Relaxed crystal structures

CaCuI (P-3m1), relaxed in r2SCAN:
{"group": "P-3m1", "cell": {"a": 4.352, "c": 11.002}, "sites": [["Ca", "2c", 0, 0, 0.1657], ["Cu", "2d", "1/3", "2/3", 1.0013], ["I", "2d", "1/3", "2/3", 0.3318]]}

NiCu4C4 (P-3m1), relaxed in r2SCAN:
{"group": "P-3m1", "cell": {"a": 2.465, "c": 18.823}, "sites": [["Ni", "1a", 0, 0, 0], ["Cu", "2d", "1/3", "2/3", 0.1085], ["Cu", "2d", "1/3", "2/3", 0.781], ["C", "2d", "1/3", "2/3", 0.5936], ["C", "2c", 0, 0, 0.4064]]}

K2NiCu4F2 (P4/nmm), relaxed in r2SCAN:
{"group": "P4/nmm", "origin": 2, "cell": {"a": 3.603, "c": 21.109}, "sites": [["Ni", "2c", 0.25, 0.25, 0.0001], ["Cu", "4f", 0.75, 0.25, 0.0808], ["Cu", "2c", 0.25, 0.25, 0.1643], ["Cu", "2c", 0.25, 0.25, 0.8407], ["F", "2c", 0.25, 0.25, 0.3078], ["K", "2c", 0.25, 0.25, 0.6912], ["K", "2c", 0.25, 0.25, 0.4358], ["F", "2c", 0.25, 0.25, 0.564]]}

K2MgNiCu3F2 (P4/nmm), relaxed in r2SCAN:
{"group": "P4/nmm", "origin": 2, "cell": {"a": 3.746, "c": 20.207}, "sites": [["Ni", "2c", 0.25, 0.25, -0.0005], ["Cu", "4f", 0.75, 0.25, 0.0782], ["Mg", "2c", 0.25, 0.25, 0.1844], ["Cu", "2c", 0.25, 0.25, 0.8478], ["F", "2c", 0.25, 0.25, 0.2952], ["K", "2c", 0.25, 0.25, 0.6954], ["K", "2c", 0.25, 0.25, 0.4329], ["F", "2c", 0.25, 0.25, 0.5637]]}

K5Cu10Mg2Sb4Se2F7 (I4/mmm), relaxed in r2SCAN:
{"group": "I4/mmm", "cell": {"a": 4.022, "c": 61.025}, "sites": [["K", "2a", 0, 0, 0], ["F", "2b", 0, 0, 0.5], ["F", "4e", 0, 0, 0.0423], ["K", "4e", 0, 0, 0.4568], ["Mg", "4e", 0, 0, 0.0747], ["F", "8g", 0, 0.5, 0.0745], ["K", "4e", 0, 0, 0.3945], ["Se", "4e", 0, 0, 0.1248], ["Cu", "8g", 0, 0.5, 0.1515], ["Cu", "4e", 0, 0, 0.1783], ["Sb", "4e", 0, 0, 0.3199], ["Sb", "4e", 0, 0, 0.221], ["Cu", "4e", 0, 0, 0.2765], ["Cu", "4d", 0, 0.5, 0.25]]}

Na5Cu5O6F2 (P21/m), relaxed in r2SCAN:
{"group": "P2_1/m", "cell": {"a": 6.269, "b": 2.91, "c": 22.978, "beta": 89}, "sites": [["Cu", "2e", 0.1339, 0.25, 0.0541], ["Na", "2e", 0.6305, 0.25, 0.0555], ["O", "2e", 0.6738, 0.25, 0.9517], ["O", "2e", 0.0582, 0.25, 0.9383], ["Cu", "2e", 0.6016, 0.25, 0.8243], ["Na", "2e", 0.0917, 0.25, 0.84], ["O", "2e", 0.611, 0.25, 0.174], ["O", "2e", 0.1896, 0.25, 0.181], ["Cu", "2e", 0.1404, 0.25, 0.2591], ["Cu", "2e", 0.6441, 0.25, 0.2537], ["Cu", "2e", 0.1165, 0.25, 0.6639], ["Na", "2e", 0.6138, 0.25, 0.6519], ["O", "2e", 0.0964, 0.25, 0.3383], ["O", "2e", 0.6714, 0.25, 0.3336], ["Na", "2e", 0.1214, 0.25, 0.4463], ["Na", "2e", 0.6321, 0.25, 0.4481], ["F", "2e", 0.6205, 0.25, 0.5551], ["F", "2e", 0.1256, 0.25, 0.5466]]}

Na4LiCu5O6F2 (P21/m), relaxed in r2SCAN:
{"group": "P2_1/m", "cell": {"a": 6.101, "b": 2.869, "c": 23.73, "beta": 87.87}, "sites": [["Cu", "2e", 0.1308, 0.25, 0.0577], ["Na", "2e", 0.6329, 0.25, 0.0521], ["O", "2e", 0.673, 0.25, 0.9522], ["O", "2e", 0.0662, 0.25, 0.932], ["Cu", "2e", 0.604, 0.25, 0.8133], ["Na", "2e", 0.0986, 0.25, 0.8357], ["O", "2e", 0.6113, 0.25, 0.1882], ["O", "2e", 0.1816, 0.25, 0.1882], ["Cu", "2e", 0.1289, 0.25, 0.2644], ["Cu", "2e", 0.634, 0.25, 0.2655], ["Cu", "2e", 0.1309, 0.25, 0.6577], ["Na", "2e", 0.6405, 0.25, 0.642], ["O", "2e", 0.0842, 0.25, 0.3413], ["O", "2e", 0.6499, 0.25, 0.3437], ["Li", "2e", 0.1183, 0.25, 0.4602], ["Na", "2e", 0.6365, 0.25, 0.448], ["F", "2e", 0.6465, 0.25, 0.5475], ["F", "2e", 0.0955, 0.25, 0.5426]]}

Na4LiCu5O6F2 (P21/m), relaxed in r2SCAN+U:
{"group": "P2_1/m", "cell": {"a": 6.129, "b": 2.875, "c": 23.202, "beta": 88.3}, "sites": [["Cu", "2e", 0.1307, 0.25, 0.0553], ["Na", "2e", 0.6293, 0.25, 0.0548], ["O", "2e", 0.6724, 0.25, 0.9521], ["O", "2e", 0.0664, 0.25, 0.9362], ["Cu", "2e", 0.6069, 0.25, 0.8201], ["Na", "2e", 0.1, 0.25, 0.838], ["O", "2e", 0.6097, 0.25, 0.1804], ["O", "2e", 0.1787, 0.25, 0.183], ["Cu", "2e", 0.1299, 0.25, 0.2616], ["Cu", "2e", 0.632, 0.25, 0.2606], ["Cu", "2e", 0.1302, 0.25, 0.6589], ["Na", "2e", 0.6383, 0.25, 0.6443], ["O", "2e", 0.0849, 0.25, 0.3408], ["O", "2e", 0.6507, 0.25, 0.3412], ["Li", "2e", 0.1165, 0.25, 0.4585], ["Na", "2e", 0.6352, 0.25, 0.4477], ["F", "2e", 0.6469, 0.25, 0.5481], ["F", "2e", 0.0969, 0.25, 0.5435]]}

Na3Li2Cu5O6F2 (P21/m), relaxed in r2SCAN:
{"group": "P2_1/m", "cell": {"a": 5.949, "b": 2.846, "c": 23.745, "beta": 88.39}, "sites": [["Cu", "2e", 0.1313, 0.25, 0.0612], ["Na", "2e", 0.6367, 0.25, 0.0515], ["O", "2e", 0.6708, 0.25, 0.9519], ["O", "2e", 0.0683, 0.25, 0.9259], ["Cu", "2e", 0.6034, 0.25, 0.8031], ["Na", "2e", 0.0981, 0.25, 0.8295], ["O", "2e", 0.6157, 0.25, 0.1981], ["O", "2e", 0.1778, 0.25, 0.1997], ["Cu", "2e", 0.1413, 0.25, 0.2766], ["Cu", "2e", 0.6352, 0.25, 0.2755], ["Cu", "2e", 0.1197, 0.25, 0.6469], ["Li", "2e", 0.6372, 0.25, 0.6331], ["O", "2e", 0.112, 0.25, 0.3541], ["O", "2e", 0.6477, 0.25, 0.353], ["Li", "2e", 0.1156, 0.25, 0.4554], ["Na", "2e", 0.6308, 0.25, 0.4513], ["F", "2e", 0.6482, 0.25, 0.551], ["F", "2e", 0.1013, 0.25, 0.5411]]}

Na4LiCu5O6F2 (P21/m), relaxed in r2SCAN:
{"group": "P2_1/m", "cell": {"a": 6.004, "b": 2.87, "c": 24.849, "beta": 88.02}, "sites": [["Cu", "2e", 0.1305, 0.25, 0.0565], ["Na", "2e", 0.6341, 0.25, 0.0494], ["O", "2e", 0.6719, 0.25, 0.9541], ["O", "2e", 0.0682, 0.25, 0.9327], ["Cu", "2e", 0.6058, 0.25, 0.8181], ["Na", "2e", 0.0999, 0.25, 0.8406], ["O", "2e", 0.6111, 0.25, 0.1832], ["O", "2e", 0.1777, 0.25, 0.1845], ["Cu", "2e", 0.1373, 0.25, 0.2578], ["Cu", "2e", 0.6293, 0.25, 0.2572], ["Cu", "2e", 0.1265, 0.25, 0.67], ["Li", "2e", 0.6527, 0.25, 0.6539], ["O", "2e", 0.0997, 0.25, 0.3316], ["O", "2e", 0.6474, 0.25, 0.3311], ["Na", "2e", 0.1144, 0.25, 0.4495], ["Na", "2e", 0.622, 0.25, 0.427], ["F", "2e", 0.642, 0.25, 0.5802], ["F", "2e", 0.1565, 0.25, 0.5393]]}

Na3Li2Cu5O6F2 (P21/m), relaxed in r2SCAN:
{"group": "P2_1/m", "cell": {"a": 6.034, "b": 2.856, "c": 23.307, "beta": 88.86}, "sites": [["Cu", "2e", 0.1336, 0.25, 0.0594], ["Na", "2e", 0.6358, 0.25, 0.0533], ["O", "2e", 0.6696, 0.25, 0.9516], ["O", "2e", 0.0641, 0.25, 0.9291], ["Cu", "2e", 0.5991, 0.25, 0.8063], ["Na", "2e", 0.0915, 0.25, 0.8313], ["O", "2e", 0.6187, 0.25, 0.1924], ["O", "2e", 0.1845, 0.25, 0.1979], ["Cu", "2e", 0.1394, 0.25, 0.2757], ["Cu", "2e", 0.6536, 0.25, 0.2707], ["Cu", "2e", 0.111, 0.25, 0.6472], ["Na", "2e", 0.6079, 0.25, 0.6358], ["O", "2e", 0.1078, 0.25, 0.3553], ["O", "2e", 0.6721, 0.25, 0.3498], ["Li", "2e", 0.1141, 0.25, 0.4549], ["Li", "2e", 0.6384, 0.25, 0.4607], ["F", "2e", 0.6175, 0.25, 0.5428], ["F", "2e", 0.1247, 0.25, 0.5394]]}

Na4LiCu5O6F2 (P21/m), relaxed in r2SCAN:
{"group": "P2_1/m", "cell": {"a": 6.118, "b": 2.873, "c": 23.104, "beta": 89.21}, "sites": [["Cu", "2e", 0.1422, 0.25, 0.0635], ["Na", "2e", 0.6521, 0.25, 0.0426], ["O", "2e", 0.6379, 0.25, 0.9379], ["O", "2e", 0.0725, 0.25, 0.9365], ["Cu", "2e", 0.6123, 0.25, 0.8576], ["Cu", "2e", 0.1181, 0.25, 0.8582], ["Cu", "2e", 0.6264, 0.25, 0.224], ["Na", "2e", 0.1199, 0.25, 0.2412], ["O", "2e", 0.5901, 0.25, 0.7776], ["O", "2e", 0.1601, 0.25, 0.7801], ["Cu", "2e", 0.1105, 0.25, 0.6562], ["Na", "2e", 0.6016, 0.25, 0.6572], ["O", "2e", 0.0896, 0.25, 0.3413], ["O", "2e", 0.6931, 0.25, 0.3448], ["Na", "2e", 0.1351, 0.25, 0.449], ["Li", "2e", 0.6351, 0.25, 0.4415], ["F", "2e", 0.5878, 0.25, 0.5606], ["F", "2e", 0.1474, 0.25, 0.5457]]}
